Relaxed structures from a DFT study of the B20 CoSi(001) / 7 atomic planes of Ta-terminated rock-salt TaN(111) / B20 CoSi(001) junction

They can include metastable forms and reference structures, such as a clean host or a free molecule. Learned potentials proposed many of the starting structures, and made any amorphous part.

The stack (Co99N36Si99Ta48), relaxed in r2SCAN under constraints:
282
Lattice="6.2043 0 0 -3.1022 15.7141 0 0 0 45" pbc="T T F"
Co 4.65 0.257 6.5
Si 3.68 2.484 6.549
Co 1.548 3.4 6.5
Si 0.578 5.627 6.549
Co 4.65 6.543 6.5
Si 3.68 8.77 6.549
Co 1.548 9.686 6.5
Si 0.578 11.913 6.549
Co -1.554 12.829 6.5
Si -2.524 15.055 6.549
Co 2.201 0.913 7.411
Si -0.001 1.9 7.367
Co 5.304 4.056 7.411
Si 3.102 5.043 7.367
Co 2.201 7.199 7.411
Si -0.001 8.185 7.367
Co -0.901 10.341 7.411
Si 3.102 11.328 7.367
Co 2.201 13.484 7.411
Si -0.001 14.471 7.367
Co 0.003 0.002 8.679
Si 4.075 0.918 8.728
Co 3.105 3.145 8.679
Si 0.973 4.061 8.728
Co 0.003 6.288 8.679
Si 4.075 7.204 8.728
Co 3.105 9.431 8.679
Si 0.973 10.347 8.728
Co 0.003 12.573 8.679
Si -2.129 13.489 8.728
Si 1.552 1.503 9.546
Si 4.654 4.645 9.546
Si 1.552 7.788 9.546
Si -1.55 10.931 9.546
Si 1.552 14.074 9.546
Co 5.554 2.489 9.59
Co 2.452 5.632 9.59
Co -0.65 8.775 9.59
Co 2.452 11.918 9.59
Co -0.65 15.061 9.59
Co 4.641 0.244 10.857
Si 3.678 2.483 10.891
Co 1.549 3.407 10.854
Si 0.574 5.633 10.895
Co 4.641 6.552 10.855
Si 3.674 8.796 10.919
Co 1.545 9.702 10.878
Si 0.577 11.917 10.94
Co -1.56 12.821 10.884
Si -2.524 15.031 10.91
Co 2.213 0.904 11.746
Si 0.012 1.89 11.695
Co 5.312 4.054 11.733
Si 3.093 5.049 11.71
Si 0 8.199 11.711
Si -0.005 14.451 11.744
Co 2.193 7.212 11.759
Co -0.9 10.357 11.797
Si 3.1 11.336 11.763
Co 2.207 13.465 11.79
Co 0.028 0.015 12.996
Co 3.108 3.16 13.008
Co 0.011 6.305 12.996
Si 4.088 0.923 13.059
Si 0.972 4.075 13.091
Si 4.058 7.199 13.052
Co 3.083 9.45 13.072
Co -0.015 12.573 13.1
Si 0.957 10.363 13.184
Si -2.14 13.482 13.203
Si 1.564 1.532 13.847
Si 4.657 4.633 13.823
Co 5.592 2.499 13.894
Co 2.403 5.656 13.94
Si 1.539 7.813 13.9
Co -0.651 8.747 13.904
Si 1.562 14.065 13.908
Co -0.681 15.081 13.947
Si -1.536 10.956 13.965
Co 2.439 11.915 14.05
Co 4.778 0.259 15.128
Co 4.622 6.422 15.13
Si 3.661 8.713 15.244
Si 3.772 2.541 15.261
Co 1.556 3.416 15.258
Si 0.591 5.568 15.446
Co 1.533 9.653 15.415
Co -1.527 12.81 15.488
Si 0.557 11.853 15.64
Si -2.458 15.06 15.728
Co 2.355 1.053 15.945
Si -0.124 7.901 15.923
Si 0.086 1.785 15.999
Co 5.265 4.041 16.045
Si 3.092 5.008 16.037
Si 0.048 14.683 16.009
Co 2.175 7.164 16.118
Co -0.916 10.09 16.098
Si 3.199 11.182 16.103
Co 2.078 13.479 16.143
Ta 4.697 0.46 17.776
Ta 3.299 3.117 17.87
Ta 4.856 5.927 17.881
Ta 3.323 8.624 17.935
Ta 1.62 0.496 18.147
Ta 0.111 3.167 18.137
Ta 1.655 11.097 18.091
Ta 1.79 5.838 18.234
Ta 0.275 8.584 18.214
Ta -1.342 11.163 18.204
Ta 0.152 13.527 18.176
Ta 3.349 13.684 18.168
N 3.291 1.393 19.224
N 1.77 3.996 19.266
N 0.077 6.71 19.271
N 1.691 14.579 19.286
N 4.883 4.121 19.378
N 3.425 6.771 19.371
N -1.433 9.331 19.367
N 3.201 11.908 19.406
N 0.274 1.49 19.508
N 1.938 9.346 19.494
N 0.282 11.952 19.633
N -1.262 14.571 19.565
Ta 4.763 2.227 20.635
Ta 3.295 4.848 20.591
Ta 1.756 7.458 20.611
Ta 1.92 2.413 20.702
Ta 0.348 5.073 20.711
Ta 0.225 10.072 20.658
Ta -2.988 15.357 20.702
Ta 0.383 15.534 20.735
Ta -1.183 7.691 20.753
Ta 3.465 10.302 20.831
Ta -1.427 12.773 20.754
Ta 1.922 12.939 20.789
N 1.77 0.579 21.845
N 0.22 3.202 21.8
N 4.858 5.808 21.858
N 3.295 8.396 21.882
N 1.746 11.074 21.925
N 0.208 13.688 21.909
N 5.11 0.711 22.146
N 3.578 3.29 22.099
N 2.058 5.836 22.08
N 0.51 8.473 22.114
N -1.032 11.101 22.115
N -2.649 13.803 22.209
Ta 1.863 3.979 23.224
Ta 0.345 6.596 23.173
Ta -1.211 9.244 23.199
Ta 3.465 11.873 23.21
Ta 3.403 1.453 23.271
Ta 0.521 1.602 23.317
Ta 5.19 4.162 23.319
Ta 1.822 14.57 23.259
Ta 3.589 6.802 23.362
Ta 2.047 9.447 23.372
Ta 0.471 12.084 23.376
Ta -1.022 14.749 23.352
N 3.538 4.85 24.494
N 1.869 7.594 24.49
N -1.156 12.846 24.531
N -2.74 15.528 24.542
N 5.051 2.329 24.587
N 0.583 5.009 24.641
N -0.937 7.618 24.608
N 0.351 10.176 24.558
N 2.085 12.968 24.599
N 2.138 2.464 24.733
N 3.763 10.261 24.663
N 0.619 15.647 24.711
Ta 2.051 11.145 25.64
Ta 3.578 8.397 25.739
Ta -1.082 5.783 25.812
Ta 2.162 5.884 25.815
Ta 0.476 13.808 25.841
Ta 2.063 0.708 25.862
Ta 0.443 3.245 25.851
Ta -2.572 13.808 25.863
Ta 0.515 8.424 25.998
Ta -1.041 11.131 26.045
Ta 5.152 0.619 26.183
Ta 3.665 3.331 26.19
Co 1.707 3.905 27.75
Si 0.681 6.178 27.815
Co -1.351 7.223 27.824
Co 1.712 10.079 27.785
Si 0.838 12.258 27.824
Si 4.057 9.37 27.919
Co -1.24 13.33 27.862
Si -2.189 15.485 27.897
Si 3.395 5.426 28.168
Si 3.316 11.789 28.156
Si 0.312 15.044 28.25
Co 2.525 1.444 28.331
Si 0.034 2.364 28.289
Co 2.382 7.631 28.381
Co 2.387 13.971 28.419
Co -0.717 4.556 28.455
Si 0.188 8.683 28.637
Co -0.706 10.878 28.712
Co 0.122 0.583 29.782
Si 4.21 1.509 29.821
Co 3.298 3.672 29.759
Si 1.143 4.587 29.864
Co 0.178 6.8 29.917
Si 4.188 7.732 29.936
Co 3.264 10.006 29.9
Co 0.238 13.131 29.881
Si -1.962 14.006 29.923
Si 1.172 10.888 29.964
Si 1.744 2.075 30.552
Si 4.809 5.161 30.628
Si 1.738 14.641 30.63
Co -0.485 3.017 30.665
Co 2.615 6.156 30.725
Si 1.756 8.313 30.673
Co -0.484 15.633 30.684
Co -0.483 9.312 30.799
Si -1.395 11.5 30.75
Co 2.635 12.49 30.772
Co 4.828 0.805 31.971
Si 3.858 3.022 32.015
Co 1.726 3.917 31.984
Co -1.384 7.051 32.02
Co 1.732 10.215 32.047
Co -1.375 13.395 32.034
Si -2.338 15.62 32.033
Si 0.761 6.136 32.069
Si 3.857 9.298 32.081
Si 0.766 12.464 32.075
Si 0.179 2.434 32.836
Si 0.18 15.029 32.846
Co 2.384 1.461 32.885
Co -0.73 4.574 32.899
Si 3.275 5.565 32.856
Co 2.377 7.725 32.918
Si 0.183 8.716 32.887
Co -0.72 10.888 32.924
Si 3.278 11.883 32.887
Co 2.385 14.052 32.906
Co 0.185 0.541 34.182
Si 4.257 1.457 34.231
Co 3.287 3.684 34.182
Si 1.155 4.6 34.231
Co 0.185 6.827 34.182
Si 4.257 7.743 34.231
Co 3.287 9.97 34.182
Si 1.155 10.886 34.231
Co 0.185 13.113 34.182
Si -1.948 14.029 34.231
Si 1.733 2.042 35.049
Si 4.835 5.185 35.049
Si 1.733 8.327 35.049
Si -1.369 11.47 35.049
Si 1.733 14.613 35.049
Co -0.469 3.029 35.093
Co 2.633 6.171 35.093
Co -0.469 9.314 35.093
Co 2.633 12.457 35.093
Co -0.469 15.6 35.093
Co 4.832 0.797 36.361
Si 3.862 3.023 36.41
Co 1.729 3.939 36.361
Si 0.759 6.166 36.41
Co -1.373 7.082 36.361
Si 3.862 9.309 36.41
Co 1.729 10.225 36.361
Si 0.759 12.452 36.41
Co -1.373 13.368 36.361
Si -2.343 15.595 36.41
Si 0.181 2.439 37.228
Si 3.283 5.582 37.228
Si 0.181 8.725 37.228
Si 3.283 11.867 37.228
Si 0.181 15.01 37.228
Co 2.383 1.452 37.272
Co -0.719 4.595 37.272
Co 2.383 7.738 37.272
Co -0.719 10.881 37.272
Co 2.383 14.023 37.272

The stack (Co100N36Si100Ta48, net moment 5.1 μB), relaxed in r2SCAN under constraints:
284
Lattice="6.2043 0 0 -3.1022 15.7141 0 0 0 45" pbc="T T F"
Co 4.65 0.257 6.5
Si 3.68 2.484 6.549
Co 1.548 3.4 6.5
Si 0.578 5.627 6.549
Co 4.65 6.543 6.5
Si 3.68 8.77 6.549
Co 1.548 9.686 6.5
Si 0.578 11.913 6.549
Co -1.554 12.829 6.5
Si -2.524 15.055 6.549
Co 2.201 0.913 7.411
Si -0.001 1.9 7.367
Co 5.304 4.056 7.411
Si 3.102 5.043 7.367
Co 2.201 7.199 7.411
Si -0.001 8.185 7.367
Co -0.901 10.341 7.411
Si 3.102 11.328 7.367
Co 2.201 13.484 7.411
Si -0.001 14.471 7.367
Co 0.003 0.002 8.679
Si 4.075 0.918 8.728
Co 3.105 3.145 8.679
Si 0.973 4.061 8.728
Co 0.003 6.288 8.679
Si 4.075 7.204 8.728
Co 3.105 9.431 8.679
Si 0.973 10.347 8.728
Co 0.003 12.573 8.679
Si -2.129 13.489 8.728
Si 1.552 1.503 9.546
Si 4.654 4.645 9.546
Si 1.552 7.788 9.546
Si -1.55 10.931 9.546
Si 1.552 14.074 9.546
Co 5.554 2.489 9.59
Co 2.452 5.632 9.59
Co -0.65 8.775 9.59
Co 2.452 11.918 9.59
Co -0.65 15.061 9.59
Co 4.654 0.268 10.881
Co 1.549 3.388 10.888
Si 0.581 5.592 10.918
Co 4.642 6.521 10.866
Si 3.679 8.761 10.904
Co 1.551 9.685 10.856
Si 0.576 11.913 10.904
Co -1.564 12.836 10.861
Si -2.524 15.076 10.935
Si 3.684 2.482 10.955
Si 0.013 8.177 11.699
Co -0.888 10.335 11.744
Si 3.095 11.331 11.716
Si 0.001 14.484 11.72
Co 2.206 0.926 11.807
Si 0.002 1.905 11.776
Co 5.319 4.042 11.806
Si 3.097 5.011 11.76
Co 2.206 7.168 11.765
Co 2.193 13.49 11.773
Co 0.027 6.309 13.008
Co 3.106 9.442 13.011
Co 0.016 12.591 13.005
Co 6.187 0.019 13.085
Co 3.096 3.14 13.118
Si 4.079 7.207 13.067
Si 0.974 10.359 13.099
Si -2.145 13.482 13.063
Si 4.062 0.928 13.201
Si 0.968 4.038 13.222
Si -1.549 10.914 13.834
Si 4.667 4.618 13.937
Si 1.577 7.823 13.872
Co -0.608 8.762 13.904
Si 1.542 14.099 13.917
Co -0.647 15.033 13.914
Si 1.57 1.521 13.982
Co 2.41 5.653 13.978
Co 2.4 11.937 13.951
Co 5.552 2.479 14.067
Co 4.782 6.542 15.127
Co -1.579 12.707 15.139
Si 3.763 8.837 15.249
Co 1.554 9.701 15.276
Si -2.539 14.993 15.256
Co 4.64 0.224 15.447
Co 1.586 3.388 15.506
Si 0.593 11.851 15.476
Si 3.674 2.421 15.664
Si 0.652 5.64 15.792
Si -0.124 14.189 15.934
Co 2.374 7.345 15.976
Si 0.081 8.072 16.023
Co -0.936 10.313 16.039
Co 2.188 0.67 16.11
Si 0.108 1.75 16.126
Si 3.163 5.266 16.053
Si 3.105 11.293 16.053
Co 2.173 13.447 16.121
Co 5.191 4.056 16.172
Ta 4.745 6.747 17.832
Ta 3.32 9.384 17.87
Ta -1.312 12.19 17.891
Ta -2.873 14.906 17.939
Ta 4.774 1.673 18.116
Ta 1.778 1.739 18.228
Ta 3.28 4.112 18.219
Ta 0.265 4.255 18.204
Ta 1.654 6.768 18.185
Ta 0.128 9.443 18.153
Ta 1.802 12.103 18.239
Ta 0.299 14.867 18.219
N 4.815 5.145 19.337
N 3.322 7.672 19.254
N 1.816 10.24 19.251
N 0.086 13.02 19.27
N 0.111 2.49 19.431
N -1.313 10.371 19.389
N 3.437 13.032 19.371
N -1.423 15.616 19.367
N 0.264 7.741 19.521
N 1.943 15.642 19.512
N 1.851 5.136 19.608
N 3.413 2.536 19.666
Ta 3.3 11.093 20.622
Ta 0.38 11.334 20.634
Ta 1.768 13.736 20.579
Ta 3.312 0.666 20.688
Ta -1.422 8.483 20.688
Ta 1.948 8.688 20.71
Ta -1.183 13.981 20.747
Ta 0.373 0.884 20.845
Ta 1.713 3.316 20.78
Ta 5.037 3.505 20.841
Ta 0.124 5.917 20.759
Ta 3.498 6.096 20.794
N 0.241 9.465 21.803
N -1.304 12.069 21.798
N 4.849 1.651 21.943
N 1.781 6.852 21.885
N 3.294 14.695 21.853
N 3.33 4.266 21.976
N 3.586 9.542 22.132
N 2.045 12.137 22.054
N 0.527 14.733 22.084
N 2.074 1.701 22.185
N 0.492 4.33 22.244
N -1.081 6.929 22.23
Ta 1.873 10.295 23.23
Ta 0.341 12.883 23.197
Ta -1.19 15.504 23.185
Ta 5.156 0.003 23.341
Ta 0.34 2.429 23.291
Ta 3.421 7.713 23.316
Ta 0.586 7.905 23.341
Ta -0.961 10.481 23.287
Ta -2.559 13.093 23.263
Ta 3.614 2.666 23.444
Ta 5 5.04 23.367
Ta 2.07 5.314 23.414
N 3.525 11.251 24.403
N 1.935 13.868 24.384
N 3.442 0.746 24.525
N -1.124 8.637 24.484
N 0.598 0.784 24.646
N 0.488 6.027 24.646
N -0.902 13.899 24.608
N 1.949 3.373 24.657
N 0.571 11.233 24.7
N 5.277 3.409 24.785
N 3.599 6.127 24.759
N 2.059 8.739 24.771
Ta -2.591 14.635 25.743
Ta 5.094 1.51 25.801
Ta 3.558 4.279 25.839
Ta 3.752 9.628 25.847
Ta -1.054 12.135 25.833
Ta 2.139 12.267 25.782
Ta -0.958 6.947 25.875
Ta 0.603 14.722 25.981
Ta 2.045 1.477 26.075
Ta 2.055 6.999 26.105
Ta 0.495 4.145 26.167
Ta 0.69 9.656 26.244
Co 0.006 0.068 27.884
Co 3.126 2.983 27.909
Co 0.172 12.318 27.867
Si -1.041 14.692 27.889
Si 2.209 5.182 28.013
Co 0.061 6.126 27.984
Si -0.969 8.349 27.988
Si 2.206 11.195 28.022
Si 5.457 2.261 28.071
Co 2.999 9.083 28.071
Si -1.502 10.78 28.254
Si 1.669 13.994 28.379
Co -2.432 12.951 28.502
Co 3.765 0.497 28.598
Si 4.679 4.616 28.587
Si 1.472 7.681 28.73
Si 1.575 1.516 28.764
Co 3.764 6.719 28.775
Co 0.708 3.714 28.894
Co 0.599 9.838 28.897
Co 1.58 12.176 30.017
Si -0.584 13.049 29.995
Co -1.54 15.278 30.022
Si 5.591 0.51 30.087
Co 4.635 2.757 30.092
Co 1.568 5.865 30.148
Si -0.594 6.775 30.147
Co -1.579 9.032 30.095
Si 2.547 3.651 30.165
Si 2.499 9.919 30.192
Si 3.125 13.651 30.818
Si 3.114 1.084 30.876
Si 3.104 7.38 30.921
Si -0.055 10.534 30.944
Co 0.882 14.646 30.903
Co 0.895 2.074 30.986
Si -0.016 4.251 30.976
Co 4.006 5.219 31
Co 0.857 8.352 31.023
Co -2.22 11.524 30.973
Co -0.018 12.433 32.214
Co 3.093 15.527 32.205
Si 5.231 2.051 32.297
Co 3.102 2.966 32.272
Si 2.134 5.205 32.324
Co -0.01 6.135 32.285
Si -0.989 8.358 32.319
Co 3.091 9.265 32.274
Si 2.118 11.516 32.283
Si -0.972 14.632 32.261
Co 3.748 0.483 33.144
Si 1.549 1.469 33.1
Si 4.648 4.627 33.121
Si 1.545 7.776 33.127
Si -1.563 10.925 33.112
Co -2.452 13.074 33.143
Si 1.545 14.05 33.072
Co 0.644 3.629 33.168
Co 3.741 6.781 33.167
Co 0.644 9.95 33.157
Co 4.648 2.731 34.436
Co 1.546 5.873 34.436
Co -1.556 9.016 34.436
Co 1.546 12.159 34.436
Co -1.556 15.302 34.436
Si 5.618 0.504 34.485
Si 2.516 3.647 34.485
Si -0.586 6.789 34.485
Si 2.516 9.932 34.485
Si -0.586 13.075 34.485
Si 3.095 1.088 35.303
Co 0.893 2.075 35.348
Si -0.007 4.231 35.303
Co 3.995 5.218 35.348
Si 3.095 7.374 35.303
Co 0.893 8.361 35.348
Si -0.007 10.517 35.303
Co -2.209 11.503 35.348
Si 3.095 13.659 35.303
Co 0.893 14.646 35.348
Co 3.091 2.986 36.615
Co -0.011 6.129 36.615
Co 3.091 9.271 36.615
Co -0.011 12.414 36.615
Co 3.091 15.557 36.615
Si 5.223 2.07 36.664
Si 2.121 5.213 36.664
Si -0.981 8.355 36.664
Si 2.121 11.498 36.664
Si -0.981 14.641 36.664
Co 3.745 0.499 37.526
Si 1.543 1.485 37.482
Co 0.642 3.641 37.526
Si 4.645 4.628 37.482
Co 3.745 6.784 37.526
Si 1.543 7.771 37.482
Co 0.642 9.927 37.526
Si -1.56 10.914 37.482
Co -2.46 13.07 37.526
Si 1.543 14.057 37.482

The stack (Co100N36Si100Ta48, net moment 2.8 μB), relaxed in r2SCAN under constraints:
284
Lattice="6.2043 0 0 -3.1022 15.7141 0 0 0 45" pbc="T T F"
Co 4.65 0.257 6.5
Si 3.68 2.484 6.549
Co 1.548 3.4 6.5
Si 0.578 5.627 6.549
Co 4.65 6.543 6.5
Si 3.68 8.77 6.549
Co 1.548 9.686 6.5
Si 0.578 11.913 6.549
Co -1.554 12.829 6.5
Si -2.524 15.055 6.549
Co 2.201 0.913 7.411
Si -0.001 1.9 7.367
Co 5.304 4.056 7.411
Si 3.102 5.043 7.367
Co 2.201 7.199 7.411
Si -0.001 8.185 7.367
Co -0.901 10.341 7.411
Si 3.102 11.328 7.367
Co 2.201 13.484 7.411
Si -0.001 14.471 7.367
Co 0.003 0.002 8.679
Si 4.075 0.918 8.728
Co 3.105 3.145 8.679
Si 0.973 4.061 8.728
Co 0.003 6.288 8.679
Si 4.075 7.204 8.728
Co 3.105 9.431 8.679
Si 0.973 10.347 8.728
Co 0.003 12.573 8.679
Si -2.129 13.489 8.728
Si 1.552 1.503 9.546
Si 4.654 4.645 9.546
Si 1.552 7.788 9.546
Si -1.55 10.931 9.546
Si 1.552 14.074 9.546
Co 5.554 2.489 9.59
Co 2.452 5.632 9.59
Co -0.65 8.775 9.59
Co 2.452 11.918 9.59
Co -0.65 15.061 9.59
Co 4.628 0.221 10.873
Si 3.678 2.476 10.903
Co 1.552 3.401 10.853
Si 0.577 5.63 10.908
Co 4.643 6.548 10.859
Si 3.682 8.79 10.937
Co 1.556 9.698 10.881
Co -1.557 12.814 10.892
Si -2.524 15.014 10.91
Si 0.581 11.906 10.953
Si 0.011 1.893 11.69
Co 5.313 4.051 11.743
Si 3.095 5.05 11.72
Si 0.007 8.194 11.719
Co 2.202 0.875 11.766
Co 2.201 7.205 11.771
Co -0.895 10.349 11.805
Si 3.107 11.33 11.779
Co 2.213 13.472 11.812
Si -0.02 14.434 11.767
Co 0.017 0.022 12.996
Co 3.093 3.157 13.003
Co 0.016 6.304 13.006
Si 4.065 0.908 13.064
Si 0.968 4.078 13.103
Si 4.062 7.191 13.077
Co 3.094 9.449 13.099
Co -0.002 12.561 13.113
Si 0.969 10.35 13.2
Si -2.131 13.47 13.223
Si 4.655 4.639 13.829
Si 1.562 1.533 13.884
Co 5.578 2.468 13.871
Si 1.553 7.808 13.912
Co -0.631 8.745 13.91
Si 1.545 14.045 13.936
Co 2.412 5.639 13.96
Si -1.519 10.942 13.987
Co -0.714 15.095 14.014
Co 2.448 11.909 14.067
Co 4.756 0.242 15.126
Si 3.736 2.56 15.203
Co 4.637 6.421 15.166
Co 1.562 3.41 15.268
Si 3.7 8.693 15.273
Si 0.619 5.541 15.532
Co 1.595 9.665 15.476
Co -1.469 12.836 15.464
Si 0.608 11.839 15.688
Si -2.453 15.079 15.822
Si -0.09 7.898 15.922
Si -0.009 1.811 15.962
Co 5.269 4.008 15.994
Co 2.341 1.112 16.069
Si 3.144 4.99 16.072
Co 2.175 7.144 16.081
Co -0.862 10.085 16.113
Si 3.271 11.241 16.133
Si 0.039 14.707 16.105
Co 2.079 13.508 16.174
Ta 4.893 0.356 17.848
Ta 3.474 3.02 17.866
Ta -1.118 5.774 17.915
Ta 3.416 8.522 17.934
Ta 0.297 3.081 18.082
Ta 1.814 11.004 18.145
Ta 1.844 0.314 18.244
Ta 0.41 8.454 18.226
Ta -1.281 11.051 18.231
Ta 0.3 13.455 18.241
Ta 3.466 13.506 18.168
Ta 1.886 5.737 18.253
N 2.031 3.853 19.202
N 3.588 6.707 19.186
N 0.257 1.253 19.285
N 4.91 3.954 19.348
N 1.931 14.446 19.343
N 3.419 1.299 19.395
N -1.214 9.234 19.4
N 0.221 6.673 19.47
N 1.92 9.279 19.546
N 0.363 11.761 19.537
N 3.325 11.854 19.63
N -1.296 14.39 19.622
Ta 0.39 4.753 20.522
Ta 3.313 4.92 20.628
Ta 1.968 7.384 20.61
Ta 5.027 2.053 20.666
Ta 1.735 2.32 20.658
Ta -1.386 7.543 20.749
Ta 0.406 15.202 20.735
Ta 3.507 10.001 20.788
Ta -1.179 12.62 20.84
Ta -2.951 15.371 20.817
Ta 0.138 10.17 20.9
Ta 1.726 12.823 20.88
N 1.887 0.477 21.843
N 3.417 3.064 21.78
N 5.005 5.643 21.761
N 0.375 8.286 21.857
N 0.106 3.157 22.006
N 1.651 5.735 22.024
N 1.863 10.948 21.994
N 3.406 13.544 22.014
N 4.73 0.484 22.2
N 3.137 8.401 22.175
N -1.494 11.04 22.285
N 0.097 13.616 22.276
Ta 3.375 6.516 23.132
Ta 0.261 1.332 23.203
Ta 1.78 3.866 23.171
Ta 4.703 4.067 23.216
Ta 0.019 6.685 23.242
Ta 3.109 1.47 23.315
Ta -1.304 9.143 23.295
Ta 1.538 9.317 23.413
Ta 0.201 11.754 23.423
Ta 1.776 14.353 23.393
Ta -1.521 14.62 23.366
Ta 3.103 11.94 23.49
N 4.815 2.275 24.413
N 0.204 4.833 24.414
N 3.104 4.955 24.496
N 1.587 7.411 24.502
N 4.729 7.467 24.623
N 3.267 10.022 24.59
N 0.104 15.387 24.63
N 1.548 2.21 24.699
N -1.4 12.72 24.681
N -2.958 15.443 24.728
N -0.065 10.001 24.85
N 1.489 12.805 24.843
Ta 3.199 3.204 25.691
Ta 4.791 5.636 25.722
Ta 4.781 0.638 25.833
Ta 3.109 8.214 25.812
Ta 0.045 3.195 25.885
Ta 1.594 10.945 25.858
Ta 3.222 13.593 25.926
Ta 1.7 5.684 25.971
Ta 0.093 8.166 26.072
Ta -1.594 10.88 26.142
Ta 0.032 13.689 26.134
Ta 1.711 0.601 26.195
Si 3.424 2.098 27.948
Co 1.382 3.21 27.87
Si 0.088 5.537 27.884
Co 4.252 6.678 27.864
Co 1.229 9.59 27.955
Si 0.271 11.791 28.001
Co -1.844 12.734 28.039
Si -2.822 14.94 28.038
Co 1.08 15.677 28.03
Si 3.521 8.877 28.095
Si -0.296 1.656 28.231
Si 2.825 4.915 28.41
Co 4.984 3.8 28.628
Co 1.808 7.092 28.588
Si 2.755 11.235 28.586
Si -0.358 8.132 28.752
Co 1.851 13.335 28.771
Si -0.425 14.294 28.783
Co 1.803 0.752 28.889
Co -1.214 10.327 28.892
Co 2.808 3.076 29.997
Si 0.641 3.96 30.016
Co -0.366 6.191 30.018
Si 3.664 7.133 30.092
Co 2.729 9.376 30.117
Co 2.714 15.667 30.095
Si 3.697 0.83 30.166
Si 0.636 10.262 30.165
Co -0.34 12.469 30.157
Si -2.511 13.388 30.169
Si 4.309 4.565 30.843
Si 1.156 1.443 30.941
Co 2.069 5.562 30.911
Si 1.195 7.704 30.885
Si 1.192 13.999 30.925
Co 5.168 2.417 30.982
Co -1.018 8.691 30.989
Si -1.925 10.866 30.984
Co 2.088 11.843 31.009
Co -1.045 14.975 31.023
Co 1.184 3.335 32.217
Co 4.284 6.442 32.214
Co 4.298 0.184 32.261
Si 3.311 2.43 32.291
Si 0.218 5.542 32.27
Si 3.319 8.674 32.307
Co 1.187 9.589 32.281
Si 0.223 11.821 32.334
Co -1.921 12.757 32.293
Si -2.891 14.983 32.32
Si -0.36 1.839 33.118
Si 2.736 4.965 33.08
Si -0.364 8.094 33.113
Si 2.736 11.25 33.127
Si -0.36 14.401 33.129
Co 1.839 0.852 33.163
Co 4.941 3.987 33.151
Co 1.837 7.11 33.154
Co -1.27 10.253 33.178
Co 1.832 13.412 33.173
Co 2.739 3.07 34.443
Co -0.363 6.213 34.443
Co 2.739 9.356 34.443
Co -0.363 12.499 34.443
Co 2.739 15.642 34.443
Si 3.709 0.843 34.492
Si 0.607 3.986 34.492
Si 3.709 7.129 34.492
Si 0.607 10.272 34.492
Si -2.496 13.415 34.492
Si 1.185 1.428 35.31
Si 4.287 4.571 35.31
Si 1.185 7.713 35.31
Si -1.917 10.856 35.31
Si 1.185 13.999 35.31
Co 5.187 2.415 35.354
Co 2.085 5.557 35.354
Co -1.017 8.7 35.354
Co 2.085 11.843 35.354
Co -1.017 14.986 35.354
Co 4.284 0.183 36.622
Co 1.181 3.325 36.622
Co 4.284 6.468 36.622
Co 1.181 9.611 36.622
Co -1.921 12.754 36.622
Si 3.314 2.409 36.671
Si 0.211 5.552 36.671
Si 3.314 8.695 36.671
Si 0.211 11.838 36.671
Si -2.891 14.981 36.671
Co 1.835 0.838 37.533
Si 5.837 1.825 37.489
Co 4.937 3.981 37.533
Si 2.735 4.968 37.489
Co 1.835 7.124 37.533
Si -0.367 8.111 37.489
Co -1.267 10.267 37.533
Si 2.735 11.253 37.489
Co 1.835 13.41 37.533
Si -0.367 14.396 37.489
